Relaxed surfaces of BaLa2Co5NiSi6 (I-4m2)

Miller indices refer to the conventional cell with roughly a = 4.0 Å, c = 31.0 Å. A slab's termination, or an adsorbate's site, needn't be the most stable one. Unless it was free, the lattice is the bulk crystal's, which may come from another functional.

A (001) slab (4 Ba, 20 Co, 8 La, 4 Ni and 24 Si atoms), relaxed in r2SCAN:
60
Lattice="5.7285 0 0 0 5.7285 0 0 0 47.2961" pbc="T T F"
Ba 2.864 0 8.225
Si 0 0 9.872
Si 2.864 2.864 9.872
Co 1.416 1.449 10.85
Co 4.313 4.28 10.85
Co 4.312 1.448 10.853
Co 1.416 4.281 10.853
Si 2.864 0 11.866
Si 0 2.864 11.934
La 0 0 13.305
La 2.864 2.864 13.305
Si 0 2.864 14.648
Si 2.864 0 14.659
Ni 1.432 1.432 15.776
Co 4.298 1.433 15.775
Co 1.431 4.295 15.775
Ni 4.297 4.296 15.776
Si 0 0 16.895
Si 2.864 2.864 16.895
La 2.864 0 18.245
La 0 2.864 18.245
Si 0 0 19.667
Si 2.864 2.864 19.667
Co 1.432 1.432 20.712
Co 4.296 1.432 20.709
Co 1.432 4.296 20.709
Co 4.296 4.296 20.712
Si 2.864 0 21.672
Si 0 2.864 21.672
Ba 0 0 23.648
Ba 2.864 2.864 23.648
Si 2.864 0 25.624
Si 0 2.864 25.624
Co 1.432 1.432 26.587
Co 4.296 1.432 26.583
Co 1.432 4.296 26.583
Co 4.296 4.296 26.587
Si 0 0 27.629
Si 2.864 2.864 27.629
La 2.864 0 29.051
La 0 2.864 29.051
Si 0 0 30.4
Si 2.864 2.864 30.4
Co 1.433 1.431 31.52
Ni 4.296 1.432 31.52
Ni 1.432 4.297 31.52
Co 4.295 4.298 31.52
Si 2.864 0 32.648
Si 0 2.864 32.637
La 0 0 33.99
La 2.864 2.864 33.99
Si 2.864 0 35.362
Si 0 2.864 35.429
Co 1.448 1.416 36.442
Co 4.28 1.416 36.446
Co 1.449 4.313 36.446
Co 4.281 4.312 36.442
Si 0 0 37.423
Si 2.864 2.864 37.423
Ba 0 2.864 39.071

A (116) slab (10 Ba, 50 Co, 20 La, 10 Ni and 60 Si atoms), relaxed in r2SCAN:
150
Lattice="5.7285 0 0 0 35.8796 0 0 0 27.7515" pbc="T T F"
Si 5.723 2.246 8.081
Si 5.723 20.185 8.081
Si 5.701 14.796 8.293
Si 5.701 32.736 8.293
Si 0.016 9.075 8.417
Si 0.016 27.015 8.417
Ba 2.86 4.082 8.55
La 2.857 16.024 8.595
Ba 2.86 22.022 8.55
La 2.857 33.964 8.595
La 2.866 10.294 8.75
La 2.866 28.234 8.75
Co 1.323 0.772 8.986
Co 4.377 0.763 8.957
Co 1.323 18.712 8.986
Co 4.377 18.703 8.957
Ni 1.295 13.138 9.086
Co 4.431 13.107 9.11
Co 4.431 31.047 9.11
Ni 1.295 31.078 9.086
Co 1.363 7.414 9.222
Co 4.376 7.427 9.221
Co 1.363 25.354 9.222
Co 4.376 25.367 9.221
Si 5.719 17.004 9.51
Si 5.719 34.944 9.51
Si 0.022 11.316 9.569
Si 0.022 29.256 9.569
Si 0.005 5.74 9.79
Si 0.005 23.68 9.79
Si 2.863 1.046 10.522
Si 2.863 18.986 10.522
Si 2.85 13.399 10.664
Si 2.85 31.338 10.664
Si 2.866 7.678 10.855
Si 2.866 25.618 10.855
Ni 4.276 11.684 11.349
Co 1.431 17.371 11.268
Co 4.294 17.378 11.267
Ni 4.276 29.624 11.349
Co 1.431 35.311 11.268
Co 4.294 35.317 11.267
Ba 0 2.728 11.398
Co 1.471 11.671 11.351
La 5.724 14.548 11.394
Ba 0 20.668 11.398
Co 1.471 29.611 11.351
La 5.724 32.488 11.394
Co 1.458 5.963 11.482
Co 4.273 5.966 11.476
La 0.008 8.844 11.497
Co 1.458 23.903 11.482
Co 4.273 23.906 11.476
La 0.008 26.784 11.497
Si 2.871 9.998 12.047
Si 2.864 15.785 11.966
Si 2.871 27.937 12.047
Si 2.864 33.725 11.966
Si 2.865 4.411 12.244
Si 2.865 22.35 12.244
Si 5.728 17.567 12.966
Si 5.728 35.507 12.966
Si 0.009 11.929 13.108
Si 0.009 29.869 13.108
Si 5.728 6.168 13.201
Si 5.728 24.107 13.201
La 2.869 13.2 13.789
Co 1.461 16.06 13.757
Co 4.266 16.059 13.759
La 2.869 31.139 13.789
Co 1.461 34 13.757
Co 4.266 33.998 13.759
Ba 2.862 1.372 13.876
Ni 1.47 10.342 13.876
Co 4.275 10.342 13.876
Ba 2.862 19.312 13.876
Ni 1.47 28.282 13.876
Co 4.275 28.282 13.876
Co 1.461 4.624 13.994
Co 4.266 4.625 13.993
La 2.869 7.484 13.962
Co 1.461 22.564 13.994
Co 4.266 22.565 13.993
La 2.869 25.424 13.962
Si 0.009 8.754 14.644
Si 5.728 14.516 14.551
Si 0.009 26.694 14.644
Si 5.728 32.456 14.551
Si 5.728 3.117 14.785
Si 5.728 21.056 14.785
Si 2.865 16.273 15.508
Si 2.865 34.213 15.508
Si 2.871 10.686 15.705
Si 2.871 28.626 15.705
Si 2.864 4.899 15.785
Si 2.864 22.838 15.785
La 0.008 11.84 16.254
Co 1.458 14.72 16.27
Co 4.273 14.718 16.276
La 0.008 29.779 16.254
Co 1.458 32.66 16.27
Co 4.273 32.658 16.276
Ba 0 0.016 16.354
La 5.724 6.135 16.357
Co 1.471 9.012 16.4
Ni 4.276 8.999 16.403
Ba 0 17.955 16.354
La 5.724 24.075 16.357
Ni 4.276 26.939 16.403
Co 1.471 26.952 16.4
Co 1.431 3.313 16.484
Co 4.294 3.306 16.485
Co 4.294 21.246 16.485
Co 1.431 21.253 16.484
Si 2.866 13.006 16.896
Si 2.866 30.946 16.896
Si 2.85 7.285 17.087
Si 2.85 25.225 17.087
Si 2.863 1.698 17.229
Si 2.863 19.638 17.229
Si 0.005 14.943 17.962
Si 0.005 32.883 17.962
Si 5.719 3.68 18.242
Si 0.022 9.368 18.183
Si 5.719 21.619 18.242
Si 0.022 27.307 18.183
Co 1.363 13.27 18.529
Co 4.376 13.256 18.53
Co 1.363 31.21 18.529
Co 4.376 31.196 18.53
Co 4.431 7.577 18.642
Co 4.431 25.516 18.642
Ni 1.295 7.545 18.666
Ni 1.295 25.485 18.666
Co 1.323 1.972 18.765
Co 4.377 1.981 18.795
Co 1.323 19.912 18.765
Co 4.377 19.921 18.795
La 2.866 10.389 19.001
La 2.866 28.329 19.001
La 2.857 4.659 19.157
Ba 2.86 16.601 19.201
La 2.857 22.599 19.157
Ba 2.86 34.541 19.201
Si 0.016 11.609 19.335
Si 0.016 29.549 19.335
Si 5.701 5.887 19.458
Si 5.701 23.827 19.458
Si 5.723 0.498 19.671
Si 5.723 18.438 19.671

A (103) slab (6 Ba, 30 Co, 12 La, 6 Ni and 36 Si atoms), relaxed in r2SCAN with the first 30 atoms held:
90
Lattice="4.0506 0 0 0 33.7591 0 0 0 26.2264" pbc="T T F"
Si 2.025 8.788 11.679
Si 0 25.668 11.679
Si 0 3.384 11.765
Si 2.025 20.264 11.765
Si 0 15.079 11.935
Si 2.025 31.959 11.935
Co 0 9.767 12.057
Co 2.025 26.646 12.057
Co 2.025 4.43 12.168
Co 0 21.31 12.168
Co 2.025 15.973 12.28
Co 0 32.853 12.28
La 0 6.735 13.058
Ba 2.025 12.505 13.113
La 2.025 23.614 13.058
Ba 0 29.385 13.113
La 2.025 1.396 13.169
La 0 18.276 13.169
Co 2.025 9.034 13.945
Co 0 25.914 13.945
Ni 0 3.701 14.058
Ni 2.025 20.581 14.058
Co 0 15.247 14.171
Co 2.025 32.127 14.171
Si 0 9.931 14.291
Si 2.025 26.811 14.291
Si 2.025 4.747 14.462
Si 2.025 16.222 14.547
Si 0 21.627 14.462
Si 0 33.102 14.547
Si 0 5.251 8.011
Si 2.025 10.616 7.963
Si 2.025 22.13 8.011
Si 0 27.496 7.963
Si 0 16.792 8.183
Si 2.025 33.672 8.183
Co 0 10.946 8.583
Co 2.025 27.826 8.583
Co 2.025 5.727 8.654
Co 0 22.607 8.654
Co 0 0.327 8.798
Co 2.025 17.207 8.798
La 0 8.221 9.042
La 2.025 25.1 9.042
La 2.025 2.897 9.182
Ba 2.025 13.979 9.164
La 0 19.777 9.182
Ba 0 30.859 9.164
Ni 0 5.198 10.34
Co 2.025 10.553 10.283
Ni 2.025 22.077 10.34
Co 0 27.432 10.283
Co 0 16.766 10.475
Co 2.025 33.646 10.475
Si 0 11.494 10.671
Si 2.025 28.374 10.671
Si 2.025 6.251 10.778
Si 0 23.13 10.778
Si 0 0.905 10.891
Si 2.025 17.785 10.891
Si 2.025 7.239 15.348
Si 0 24.119 15.348
Si 0 1.866 15.438
Si 2.025 18.745 15.438
Si 0 13.515 15.552
Si 2.025 30.394 15.552
Co 0 8.257 15.765
Co 2.025 25.136 15.765
Co 2.025 2.9 15.899
Co 2.025 14.457 15.939
Co 0 19.78 15.899
Co 0 31.337 15.939
La 0 5.313 17.052
Ba 2.025 11.051 17.069
La 2.025 22.192 17.052
Ba 0 27.93 17.069
La 0 16.76 17.151
La 2.025 33.64 17.151
Co 2.025 7.829 17.443
Co 0 24.709 17.443
Ni 0 2.389 17.571
Co 0 14.058 17.641
Ni 2.025 19.268 17.571
Co 2.025 30.937 17.641
Si 0 8.268 18.056
Si 2.025 25.147 18.056
Si 2.025 3.015 18.166
Si 0 19.894 18.166
Si 2.025 14.446 18.263
Si 0 31.325 18.263

A (101) slab (6 Ba, 30 Co, 12 La, 6 Ni and 36 Si atoms), relaxed in r2SCAN with the first 30 atoms held:
90
Lattice="4.0506 0 0 0 31.7555 0 0 0 27.3482" pbc="T T F"
Si 2.025 1.186 11.918
Si 0 17.064 11.918
Co 0 2.137 12.04
Co 2.025 18.014 12.04
La 2.025 4.584 12.355
La 0 20.462 12.355
Ni 0 7.035 12.67
Ni 2.025 22.912 12.67
Si 2.025 8.147 12.813
Si 0 24.025 12.813
Si 2.025 10.893 13.166
Si 0 26.771 13.166
Co 0 11.933 13.3
Co 2.025 27.811 13.3
Ba 2.025 14.844 13.674
Ba 0 30.722 13.674
Co 2.025 1.882 14.049
Co 0 17.76 14.049
Si 0 2.918 14.182
Si 2.025 18.796 14.182
Si 0 5.664 14.535
Si 2.025 21.542 14.535
Co 2.025 6.776 14.678
Co 0 22.654 14.678
La 0 9.227 14.994
La 2.025 25.104 14.994
Co 2.025 11.671 15.308
Co 0 27.549 15.308
Si 0 12.625 15.431
Si 2.025 28.503 15.431
Si 2.025 2.056 7.819
Si 0 17.934 7.819
La 2.025 5.109 8.25
La 0 20.987 8.25
Co 0 2.72 8.285
Co 2.025 18.597 8.285
Si 2.025 8.537 8.775
Si 0 24.415 8.775
Ni 0 7.575 8.947
Ni 2.025 23.453 8.947
Si 2.025 11.371 9.163
Si 0 27.248 9.163
Co 0 12.296 9.549
Ba 2.025 15.436 9.493
Co 2.025 28.174 9.549
Ba 0 31.314 9.493
Co 2.025 2.485 10.072
Co 0 18.362 10.072
Si 0 3.557 10.276
Si 2.025 19.435 10.276
Si 0 6.087 10.579
Si 2.025 21.965 10.579
Co 2.025 7.219 10.674
Co 0 23.097 10.674
La 0 9.728 10.882
La 2.025 25.606 10.882
Co 2.025 12.226 11.333
Co 0 28.104 11.333
Si 0 13.254 11.494
Si 2.025 29.132 11.494
Si 2.025 0.545 15.84
Si 0 16.423 15.84
Co 0 1.57 16.007
Co 2.025 17.448 16.007
La 2.025 4.126 16.54
La 0 20.004 16.54
Ni 0 6.595 16.656
Si 2.025 7.726 16.747
Ni 2.025 22.473 16.656
Si 0 23.604 16.747
Si 2.025 10.249 17.074
Si 0 26.127 17.074
Co 0 11.324 17.276
Co 2.025 27.202 17.276
Co 2.025 1.489 17.785
Co 0 17.367 17.785
Ba 2.025 14.236 17.857
Ba 0 30.114 17.857
Si 0 2.386 18.182
Si 2.025 18.264 18.182
Co 2.025 6.302 18.404
Co 0 22.18 18.404
Si 0 5.389 18.673
Si 2.025 21.267 18.673
La 0 8.597 19.139
Co 2.025 11.079 19.062
La 2.025 24.475 19.139
Co 0 26.957 19.062
Si 0 11.695 19.537
Si 2.025 27.572 19.537

A (107) slab (8 Ba, 40 Co, 16 La, 8 Ni and 48 Si atoms), relaxed in r2SCAN with the first 44 atoms held:
120
Lattice="4.0506 0 0 0 42.3791 0 0 0 27.8369" pbc="T T F"
Co 2.025 17.65 11.952
Co 0 38.84 11.952
Si 0 5.671 12.068
Si 2.025 26.861 12.068
Si 2.025 2.825 12.231
Si 0 24.014 12.231
Ba 0 0 12.413
Ba 2.025 21.19 12.413
Si 0 18.365 12.595
Si 2.025 39.554 12.595
Si 2.025 15.518 12.758
Si 0 36.708 12.758
Co 0 3.537 12.872
Co 2.025 24.726 12.872
Ni 0 9.917 13.166
Ni 2.025 31.107 13.166
La 0 13.108 13.313
La 2.025 34.298 13.313
Co 0 16.298 13.46
Co 2.025 37.487 13.46
Si 0 7.729 13.921
Si 2.025 10.751 13.916
Si 2.025 28.918 13.921
Si 0 31.94 13.916
Co 2.025 2.184 14.38
Co 0 23.374 14.38
La 2.025 5.371 14.523
La 0 26.561 14.523
Co 2.025 8.562 14.671
Co 0 29.752 14.671
Co 2.025 14.94 14.962
Co 0 36.129 14.962
Si 0 2.961 15.079
Si 2.025 24.15 15.079
Si 2.025 0.115 15.241
Si 0 21.304 15.241
Ba 2.025 18.479 15.424
Ba 0 39.669 15.424
Si 0 15.655 15.606
Si 2.025 36.844 15.606
Si 2.025 12.808 15.769
Si 0 33.998 15.769
Co 0 0.827 15.883
Co 2.025 22.016 15.883
Si 0 13.443 8.03
Si 2.025 34.633 8.03
La 2.025 11.011 8.478
La 0 32.201 8.478
Co 2.025 7.657 8.624
Co 0 28.846 8.624
Co 2.025 13.743 8.857
Co 0 34.932 8.857
Si 0 8.555 9.13
Si 2.025 29.744 9.13
Si 2.025 5.566 9.265
Co 2.025 20.408 9.302
Si 0 26.755 9.265
Co 0 41.598 9.302
Ba 0 2.82 9.405
Ba 2.025 24.01 9.405
Si 2.025 0.024 9.702
Si 0 21.214 9.702
Si 2.025 18.296 9.835
Si 0 39.485 9.835
Co 0 6.334 9.879
Co 2.025 27.523 9.879
La 0 15.83 10.097
La 2.025 37.019 10.097
Ni 0 12.65 10.249
Ni 2.025 33.84 10.249
Co 0 19.068 10.475
Co 2.025 40.257 10.475
Si 0 10.442 10.874
Si 2.025 31.632 10.874
Si 2.025 13.47 11.035
Si 0 34.66 11.035
Co 2.025 4.895 11.374
Co 0 26.084 11.374
La 2.025 8.103 11.523
La 0 29.293 11.523
Co 2.025 11.265 11.667
Co 0 32.454 11.667
Ni 0 7.207 16.18
Ni 2.025 28.397 16.18
La 0 10.374 16.312
La 2.025 31.563 16.312
Co 0 13.588 16.464
Co 2.025 34.777 16.464
Si 0 4.99 16.801
Si 2.025 26.179 16.801
Si 2.025 8.028 16.969
Si 0 29.218 16.969
Co 0 20.602 17.36
Co 2.025 41.792 17.36
Co 2.025 5.796 17.606
Co 0 26.986 17.606
La 2.025 2.627 17.697
La 0 23.817 17.697
Si 0 0.188 18.003
Co 2.025 12.146 17.957
Si 2.025 21.378 18.003
Co 0 33.336 17.957
Si 0 18.461 18.142
Si 2.025 39.651 18.142
Ba 2.025 15.664 18.434
Ba 0 36.853 18.434
Co 2.025 19.264 18.537
Co 0 40.454 18.537
Si 0 12.918 18.569
Si 2.025 34.108 18.569
Si 2.025 9.925 18.712
Si 0 31.114 18.712
Ni 0 4.711 18.993
Ni 2.025 25.9 18.993
Co 0 10.826 19.214
Co 2.025 32.015 19.214
La 0 7.535 19.374
La 2.025 28.725 19.374
Si 2.025 5.145 19.806
Si 0 26.335 19.806

A (105) slab (8 Ba, 40 Co, 16 La, 8 Ni and 48 Si atoms), relaxed in r2SCAN with the first 46 atoms held:
120
Lattice="4.0506 0 0 0 37.446 0 0 0 29.8168" pbc="T T F"
La 2.025 5.64 12.281
Si 2.025 13.181 12.314
La 0 24.363 12.281
Si 0 31.904 12.314
Co 2.025 2.472 12.651
Co 0 21.195 12.651
Co 0 14.063 12.881
Co 2.025 32.786 12.881
Si 0 3.351 13.217
La 0 10.892 13.25
Si 2.025 22.074 13.217
La 2.025 29.615 13.25
Ni 0 7.718 13.617
Ni 2.025 26.441 13.617
Si 2.025 0.568 13.835
Si 0 19.291 13.835
Si 2.025 8.661 14.223
Si 0 27.384 14.223
Co 0 1.374 14.353
Co 2.025 20.097 14.353
Ba 2.025 16.532 14.469
Ba 0 35.255 14.469
Co 2.025 12.965 14.583
Co 0 31.688 14.583
Si 0 5.68 14.714
Si 2.025 24.403 14.714
Si 0 13.773 15.103
Si 2.025 32.496 15.103
Co 2.025 6.623 15.321
Co 0 25.346 15.321
La 2.025 3.45 15.688
Si 2.025 10.99 15.721
La 0 22.173 15.688
Si 0 29.713 15.721
Co 2.025 0.281 16.058
Co 0 19.004 16.058
Co 0 11.872 16.288
Co 2.025 30.595 16.288
Si 0 1.16 16.624
Si 2.025 19.883 16.624
La 0 8.701 16.657
La 2.025 27.424 16.657
Ni 0 5.527 17.024
Ni 2.025 24.25 17.024
Si 0 17.1 17.242
Si 2.025 35.823 17.242
Si 0 10.423 7.991
Si 2.025 29.145 7.991
La 2.025 8.063 8.824
Co 2.025 10.836 8.753
La 0 26.786 8.824
Co 0 29.559 8.753
Si 2.025 15.732 9.022
Si 0 34.455 9.022
Co 2.025 4.755 9.499
Co 0 23.478 9.499
La 0 13.141 9.611
La 2.025 31.864 9.611
Co 0 15.884 9.691
Co 2.025 34.607 9.691
Si 0 5.731 9.845
Si 2.025 24.454 9.845
Ni 0 9.965 10.3
Ni 2.025 28.688 10.3
Si 2.025 2.792 10.464
Si 0 21.515 10.464
Ba 0 0.015 10.906
Co 0 3.646 10.947
Si 2.025 10.907 10.942
Ba 2.025 18.737 10.906
Co 2.025 22.369 10.947
Si 0 29.63 10.942
Si 0 7.874 11.274
Co 2.025 15.189 11.278
Si 2.025 26.597 11.274
Co 0 33.912 11.278
Co 2.025 8.821 11.914
Si 0 16.017 11.852
Co 0 27.544 11.914
Si 2.025 34.74 11.852
Si 2.025 6.484 17.668
Si 0 25.207 17.668
Ba 2.025 14.334 17.819
Co 2.025 17.92 17.758
Ba 0 33.057 17.819
Co 0 36.643 17.758
Si 0 3.457 18.003
Co 2.025 10.791 17.988
Si 2.025 22.18 18.003
Co 0 29.514 17.988
Si 0 11.614 18.536
Si 2.025 30.337 18.536
Co 2.025 4.391 18.663
Co 0 23.113 18.663
Si 2.025 8.763 19.01
Si 0 27.486 19.01
La 2.025 1.229 19.253
La 0 19.952 19.253
Co 0 16.709 19.434
Co 2.025 35.432 19.434
Co 0 9.65 19.632
Co 2.025 28.373 19.632
Si 2.025 17.57 19.95
Si 0 36.293 19.95
Ni 0 3.539 20.201
Ni 2.025 22.262 20.201
La 0 6.505 20.286
La 2.025 25.228 20.286
Si 0 14.696 20.508
Si 2.025 33.419 20.508
Co 2.025 15.559 20.787
Co 0 34.282 20.787
Si 2.025 4.045 20.911
Si 0 22.768 20.911
Co 2.025 8.863 21.19
Co 0 27.586 21.19
Ba 2.025 11.998 21.322
Ba 0 30.721 21.322
Si 0 9.178 21.88
Si 2.025 27.901 21.88

A (106) slab (8 Ba, 40 Co, 16 La, 8 Ni and 48 Si atoms, net moment 1.8 μB), relaxed in r2SCAN with the first 51 atoms held:
120
Lattice="4.0506 0 0 0 39.783 0 0 0 29.9975" pbc="T T F"
Si 0 25.75 12.187
Si 0 39.386 12.477
Si 0 13.052 12.622
Si 2.025 22.924 12.565
Si 2.025 36.373 12.71
Si 2.025 10.227 13
Co 0 3.86 13.203
Co 0 23.754 13.205
La 0 20.563 13.301
Ba 0 7.424 13.395
Ni 0 17.369 13.395
Co 0 37.261 13.395
La 0 34.068 13.49
Co 0 10.985 13.585
Co 0 30.879 13.587
Si 2.025 4.621 13.791
Si 2.025 18.257 14.08
Si 0 1.795 14.168
Si 2.025 31.707 14.226
Si 0 15.244 14.314
Si 0 28.881 14.603
Co 2.025 2.625 14.809
Co 2.025 22.514 14.807
La 2.025 39.217 14.905
Co 2.025 16.132 14.999
Ba 2.025 26.078 14.999
Ni 2.025 36.024 14.999
La 2.025 12.939 15.093
Co 2.025 9.751 15.191
Co 2.025 29.639 15.189
Si 0 23.275 15.394
Si 0 36.911 15.684
Si 0 10.578 15.829
Si 2.025 20.449 15.772
Si 2.025 33.899 15.917
Si 2.025 7.752 16.207
Co 0 1.385 16.41
Co 0 21.279 16.412
La 0 18.088 16.508
Ba 0 4.949 16.602
Ni 0 14.895 16.602
Co 0 34.786 16.602
La 0 31.593 16.696
Co 0 8.511 16.792
Co 0 28.405 16.794
Si 2.025 2.146 16.998
Si 2.025 15.783 17.287
Si 2.025 29.232 17.433
Si 0 39.103 17.375
Si 0 12.77 17.521
Si 0 26.406 17.81
Si 0 20.533 8.015
La 2.025 18.129 8.642
Co 2.025 20.885 8.814
Co 2.025 14.785 9.036
Si 2.025 25.748 9.384
Si 0 15.724 9.469
Si 2.025 39.132 9.543
Si 2.025 12.749 9.839
La 0 23.103 9.857
Co 0 25.838 10.042
Ba 0 10.015 10.182
La 0 36.72 10.24
Ni 0 19.895 10.281
Co 0 39.486 10.311
Co 0 6.408 10.354
Co 0 13.561 10.39
Co 0 33.4 10.647
Si 2.025 7.242 10.691
Si 0 4.339 11.042
Si 2.025 20.775 11.003
Si 0 17.734 11.071
Si 2.025 34.334 11.085
Si 0 31.358 11.432
La 2.025 1.899 11.48
Co 2.025 5.159 11.623
Co 2.025 24.989 11.595
Ba 2.025 28.565 11.625
Co 2.025 18.617 11.795
Ni 2.025 38.502 11.832
La 2.025 15.445 11.892
Co 2.025 12.229 11.992
Co 2.025 32.17 11.989
Co 2.025 0.149 18.009
Co 2.025 20.07 18.012
Ba 2.025 23.608 18.145
La 2.025 36.713 18.103
Co 2.025 13.641 18.197
Ni 2.025 33.545 18.209
Co 2.025 7.214 18.372
Co 2.025 27.178 18.393
La 2.025 10.436 18.465
Si 0 20.846 18.63
Si 2.025 17.963 18.851
Si 0 34.424 18.935
Si 0 8.036 18.956
Si 2.025 31.38 18.992
Si 2.025 5.137 19.313
Co 0 18.795 19.547
Co 0 5.968 19.647
Co 0 38.605 19.608
Ni 0 12.667 19.697
Co 0 32.244 19.736
Ba 0 2.369 19.817
La 0 15.617 19.94
Co 0 25.834 19.963
La 0 29.085 20.064
Si 2.025 39.421 20.158
Si 2.025 13.112 20.42
Si 2.025 26.648 20.548
Si 0 36.446 20.53
Si 0 23.736 20.856
Co 2.025 17.872 21.03
Co 2.025 37.384 20.961
Co 2.025 24.571 21.208
Ni 2.025 31.258 21.198
Ba 2.025 20.986 21.442
La 2.025 34.107 21.367
Si 0 18.14 21.749
Si 0 31.752 21.976

A (104) slab (6 Ba, 30 Co, 12 La, 6 Ni and 36 Si atoms, net moment 1.9 μB), relaxed in r2SCAN with the first 39 atoms held:
90
Lattice="4.0506 0 0 0 35.4193 0 0 0 28.0153" pbc="T T F"
Si 0 3.543 12.036
Ni 0 7.928 12.015
Ba 2.025 16.783 12.015
Co 0 25.638 12.015
Si 0 30.024 11.993
Si 2.025 8.925 12.528
Co 2.025 13.243 12.471
Co 2.025 30.956 12.473
La 0 22.515 12.686
Si 2.025 0.832 12.919
Si 0 14.098 12.911
La 2.025 27.835 13.145
Si 0 6.005 13.303
Co 0 1.684 13.358
Co 0 19.397 13.359
Co 2.025 7.002 13.816
Si 2.025 11.387 13.794
Si 2.025 20.326 13.837
Ni 2.025 24.712 13.816
Ba 0 33.566 13.816
Co 0 12.32 14.274
Si 0 25.709 14.329
Co 0 30.026 14.272
La 2.025 3.879 14.487
Si 0 17.615 14.72
Si 2.025 30.882 14.712
La 0 9.199 14.946
Si 2.025 22.788 15.104
Co 2.025 0.761 15.16
Co 2.025 18.467 15.159
Si 0 1.69 15.638
Ni 0 6.075 15.617
Ba 2.025 14.93 15.617
Co 0 23.785 15.617
Si 0 28.171 15.595
Si 2.025 7.072 16.13
Co 2.025 11.39 16.073
Co 2.025 29.103 16.075
La 0 20.662 16.288
Si 2.025 26.847 7.953
Si 0 32.221 8.49
Co 0 27.346 8.672
La 0 24.593 9.011
Co 2.025 32.468 9.141
Si 2.025 2.897 9.272
La 2.025 29.707 9.294
Si 0 8.218 9.7
Co 0 3.238 9.91
Ba 0 0.012 10.027
Co 0 21.368 10.004
Si 2.025 13.576 10.16
Si 2.025 22.373 10.258
Ni 2.025 26.63 10.296
Co 2.025 8.607 10.376
La 2.025 5.745 10.671
Co 0 13.77 10.792
Si 0 27.622 10.846
Co 0 31.921 10.789
La 0 11.07 11.083
Si 0 19.511 11.157
Si 2.025 32.815 11.273
Si 2.025 24.639 11.468
Co 2.025 2.614 11.566
Co 2.025 20.402 11.551
Si 2.025 34.316 16.355
Si 0 12.281 16.534
Si 0 4.101 16.791
Co 0 35.209 16.841
Co 0 17.465 16.951
La 2.025 26.046 16.992
Si 2.025 9.458 17.273
Ni 2.025 23.098 17.258
Co 2.025 5.081 17.359
Si 2.025 18.374 17.369
Ba 0 31.717 17.608
Co 0 28.487 17.727
Co 0 10.422 17.8
Si 0 23.63 17.891
La 2.025 1.949 18.286
Si 0 15.59 18.25
Co 2.025 16.468 18.425
Si 2.025 28.863 18.369
Co 2.025 34.633 18.491
La 0 7.348 18.757
Ni 0 4.387 18.97
Si 0 34.949 19.15
Ba 2.025 12.934 19.278
Co 2.025 9.793 19.425
Si 2.025 4.95 19.628
Si 0 10.167 20.084

A (106) slab (8 Ba, 40 Co, 16 La, 8 Ni and 48 Si atoms, net moment 1.5 μB), relaxed in r2SCAN with the first 60 atoms held:
120
Lattice="4.0506 0 0 0 39.783 0 0 0 30.7261" pbc="T T F"
Si 0 25.75 12.187
Si 0 39.386 12.477
Si 0 13.052 12.622
Si 2.025 22.924 12.565
Si 2.025 36.373 12.71
Si 2.025 10.227 13
Co 0 3.86 13.203
Co 0 23.754 13.205
La 0 20.563 13.301
Ba 0 7.424 13.395
Ni 0 17.369 13.395
Co 0 37.261 13.395
La 0 34.068 13.49
Co 0 10.985 13.585
Co 0 30.879 13.587
Si 2.025 4.621 13.791
Si 2.025 18.257 14.08
Si 0 1.795 14.168
Si 2.025 31.707 14.226
Si 0 15.244 14.314
Si 0 28.881 14.603
Co 2.025 2.625 14.809
Co 2.025 22.514 14.807
La 2.025 39.217 14.905
Co 2.025 16.132 14.999
Ba 2.025 26.078 14.999
Ni 2.025 36.024 14.999
La 2.025 12.939 15.093
Co 2.025 9.751 15.191
Co 2.025 29.639 15.189
Si 0 23.275 15.394
Si 0 36.911 15.684
Si 0 10.578 15.829
Si 2.025 20.449 15.772
Si 2.025 33.899 15.917
Si 2.025 7.752 16.207
Co 0 1.385 16.41
Co 0 21.279 16.412
La 0 18.088 16.508
Ba 0 4.949 16.602
Ni 0 14.895 16.602
Co 0 34.786 16.602
La 0 31.593 16.696
Co 0 8.511 16.792
Co 0 28.405 16.794
Si 2.025 2.146 16.998
Si 2.025 15.783 17.287
Si 2.025 29.232 17.433
Si 0 39.103 17.375
Si 0 12.77 17.521
Si 0 26.406 17.81
Co 2.025 0.151 18.016
Co 2.025 20.039 18.014
La 2.025 36.742 18.111
Co 2.025 13.658 18.206
Ba 2.025 23.603 18.206
Ni 2.025 33.549 18.206
La 2.025 10.465 18.3
Co 2.025 7.276 18.398
Co 2.025 27.165 18.396
Si 0 20.783 8.082
La 2.025 18.237 8.68
Co 2.025 21.07 8.856
Co 2.025 14.837 9.039
Si 0 15.793 9.452
Si 2.025 39.134 9.543
Si 2.025 12.795 9.841
La 0 23.275 10.101
Ba 0 10.04 10.185
La 0 36.722 10.243
Ni 0 19.973 10.283
Co 0 39.489 10.311
Co 0 6.417 10.353
Co 0 13.61 10.39
Co 0 33.396 10.645
Si 2.025 7.254 10.691
Si 0 4.348 11.043
Si 2.025 20.849 11.022
Si 0 17.786 11.069
Si 2.025 34.332 11.082
Si 0 31.35 11.427
La 2.025 1.902 11.48
Co 2.025 5.167 11.624
Co 2.025 18.665 11.792
Ba 2.025 28.605 11.799
Ni 2.025 38.503 11.832
La 2.025 15.473 11.887
Co 2.025 24.967 11.87
Co 2.025 12.237 11.988
Co 2.025 32.17 11.987
Si 0 20.829 18.624
Si 0 34.436 18.931
Si 0 8.098 18.973
Si 2.025 17.97 18.957
Si 2.025 31.389 18.995
Si 2.025 5.19 19.324
Co 0 6.02 19.65
Co 0 18.814 19.601
Co 0 38.622 19.614
Ni 0 12.73 19.716
Co 0 32.258 19.736
Ba 0 2.395 19.812
La 0 15.582 19.766
Co 0 25.875 19.976
La 0 29.103 20.065
Si 2.025 39.441 20.168
Si 2.025 13.306 20.507
Si 0 36.462 20.533
Si 2.025 26.696 20.559
Si 0 23.801 20.913
Co 2.025 37.401 20.967
Co 2.025 17.56 21.183
Ni 2.025 31.279 21.201
Co 2.025 24.634 21.255
Ba 2.025 21.063 21.436
La 2.025 34.123 21.367
Si 0 18.376 21.776
Si 0 31.774 21.98
Si 2.025 15.412 22.093
Co 0 16.346 22.517
